Relaxed surfaces of ZnV4O11 (C2/m)

Miller indices refer to the conventional cell with roughly a = 9.3 Å, b = 3.5 Å, c = 10.9 Å, beta = 98.2°. A slab's termination, or an adsorbate's site, needn't be the most stable one. Unless it was free, the lattice is the bulk crystal's, which may come from another functional.

A (100) slab (66 O, 24 V and 6 Zn atoms), relaxed in r2SCAN:
96
Lattice="7.0059 0 0 0 11.0089 0 0 0 30.4867" pbc="T T F"
O 3.499 2.881 7.067
O 7.002 2.881 7.067
V 3.499 2.526 8.593
V 7.002 2.526 8.593
O 3.499 0.413 8.811
O 7.002 0.413 8.811
O 1.748 9.315 8.773
O 5.251 9.315 8.773
O 1.748 2.01 9.013
O 5.251 2.01 9.013
V 1.748 0.044 9.33
V 5.251 0.044 9.33
O 1.748 6.552 9.426
O 5.251 6.552 9.426
O 3.499 4.022 9.491
O 7.002 4.022 9.491
V 1.748 8.063 10.02
V 5.251 8.063 10.02
Zn 1.748 4.696 10.327
Zn 5.251 4.696 10.327
O 3.499 8.311 10.52
O 7.002 8.311 10.52
O 1.748 10.896 10.89
O 5.251 10.896 10.89
O 3.499 5.755 11.732
O 7.002 5.755 11.732
O 1.748 3.424 11.826
O 5.251 3.424 11.826
O 1.748 7.735 11.963
O 5.251 7.735 11.963
V 3.499 7.256 12.358
V 7.002 7.256 12.358
O 3.499 9.484 13.102
O 7.002 9.484 13.102
V 1.748 3.242 13.462
V 5.251 3.242 13.462
O 3.499 2.659 13.732
O 7.002 2.659 13.732
O 1.748 4.769 14.125
O 5.251 4.769 14.125
O 3.499 7.127 14.053
O 7.002 7.127 14.053
V 3.499 9.366 14.699
V 7.002 9.366 14.699
O 1.748 8.975 15.12
O 5.251 8.975 15.12
O 3.499 0.039 15.205
O 7.002 0.039 15.205
Zn 3.499 5.543 15.205
Zn 7.002 5.543 15.205
O 1.748 2.112 15.289
O 5.251 2.112 15.289
V 3.499 1.72 15.711
V 7.002 1.72 15.711
O 1.748 6.318 16.285
O 5.251 6.318 16.285
O 3.499 3.96 16.356
O 7.002 3.96 16.356
O 3.499 8.427 16.678
O 7.002 8.427 16.678
V 1.748 7.844 16.947
V 5.251 7.844 16.947
O 3.499 1.602 17.307
O 7.002 1.602 17.307
V 3.499 3.83 18.052
V 7.002 3.83 18.052
O 1.748 3.352 18.447
O 5.251 3.352 18.447
O 1.748 7.663 18.583
O 5.251 7.663 18.583
O 3.499 5.331 18.678
O 7.002 5.331 18.678
O 1.748 0.19 19.519
O 5.251 0.19 19.519
O 3.499 2.775 19.889
O 7.002 2.775 19.889
Zn 1.748 6.391 20.083
Zn 5.251 6.391 20.083
V 1.748 3.024 20.39
V 5.251 3.024 20.39
O 3.499 7.064 20.919
O 7.002 7.064 20.919
O 1.748 4.535 20.983
O 5.251 4.535 20.983
V 1.748 0.034 21.08
V 5.251 0.034 21.08
O 1.748 9.076 21.397
O 5.251 9.076 21.397
O 1.748 1.772 21.636
O 5.251 1.772 21.636
O 3.499 10.674 21.599
O 7.002 10.674 21.599
V 3.499 8.561 21.817
V 7.002 8.561 21.817
O 3.499 8.205 23.342
O 7.002 8.205 23.342

A (10-1) slab (33 O, 12 V and 3 Zn atoms), relaxed in r2SCAN:
48
Lattice="3.503 0 0 0 13.3187 0 0 0 27.4046" pbc="T T F"
O 0 7.434 6.907
O 1.751 3.187 7.683
V 0 6.758 8.318
O 1.751 6.188 8.363
V 1.751 4.196 8.886
O 0 4.817 8.887
O 0 8.082 9.547
O 1.751 12.876 9.797
O 1.751 3.19 10.332
Zn 1.751 1.318 10.514
O 0 10.973 10.551
V 1.751 11.549 10.808
O 1.751 5.685 11.103
V 0 8.89 11.073
O 1.751 9.489 11.104
O 0 1.191 11.549
V 1.751 4.487 12.14
O 0 7.757 12.216
O 0 3.884 12.268
O 1.751 12.149 12.356
V 0 1.893 13.111
O 1.751 2.387 13.162
O 0 10.081 13.296
O 1.751 5.309 13.702
Zn 0 11.968 13.702
O 0 0.536 14.109
O 1.751 8.23 14.243
V 0 8.724 14.294
O 1.751 11.787 15.049
O 0 6.733 15.136
O 0 2.86 15.188
V 1.751 6.131 15.265
O 0 9.426 15.856
O 1.751 1.128 16.301
V 0 1.728 16.332
O 1.751 4.932 16.302
V 1.751 12.386 16.597
Zn 1.751 9.299 16.89
O 0 12.963 16.854
O 1.751 7.427 17.072
O 1.751 11.06 17.607
O 0 2.535 17.858
O 0 5.8 18.518
V 1.751 6.421 18.519
O 1.751 4.429 19.042
V 0 3.859 19.087
O 1.751 7.43 19.722
O 0 3.183 20.498

A (101) slab (44 O, 16 V and 4 Zn atoms), relaxed in r2SCAN:
64
Lattice="3.503 0 0 0 15.3984 0 0 0 27.1702" pbc="T T F"
O 0 12.658 7.441
O 1.751 10.667 7.586
O 0 6.222 7.929
O 1.751 4.326 8.035
V 0 10.855 8.091
O 0 15.289 8.119
O 0 8.849 8.34
O 0 2.485 8.402
V 0 4.293 8.539
Zn 1.751 1.541 8.607
V 0 13.773 8.737
V 0 7.397 9.106
O 1.751 13.563 9.305
O 0 11.276 9.612
O 1.751 7.159 9.717
O 0 4.641 10.134
O 1.751 0.877 10.43
O 0 13.921 10.771
O 1.751 9.656 10.999
O 0 7.512 11.185
V 1.751 13.687 11.356
V 1.751 7.296 11.731
O 1.751 3.148 11.787
V 1.751 1.46 11.989
O 1.751 12.124 12.025
Zn 0 4.253 12.077
O 1.751 5.751 12.289
V 1.751 10.341 12.431
O 0 1.322 12.514
O 1.751 14.73 12.597
O 0 10.332 12.959
O 1.751 8.287 13.151
O 0 3.832 14.019
O 1.751 1.787 14.212
O 0 12.788 14.573
V 0 1.779 14.739
O 1.751 10.797 14.656
O 0 6.368 14.881
Zn 1.751 7.866 15.093
O 0 15.393 15.145
V 0 10.659 15.181
V 0 4.823 15.439
O 0 8.972 15.383
V 0 13.831 15.815
O 1.751 4.607 15.985
O 0 2.463 16.171
O 1.751 13.597 16.399
O 0 11.243 16.74
O 1.751 7.478 17.037
O 0 4.961 17.454
O 1.751 0.844 17.558
O 0 13.955 17.865
V 1.751 4.722 18.064
V 1.751 13.744 18.433
V 1.751 7.826 18.631
Zn 0 10.578 18.563
O 1.751 3.27 18.83
O 1.751 9.634 18.768
V 1.751 1.264 19.079
O 0 7.793 19.135
O 1.751 12.228 19.051
O 1.751 5.897 19.241
O 0 1.453 19.584
O 1.751 14.859 19.73
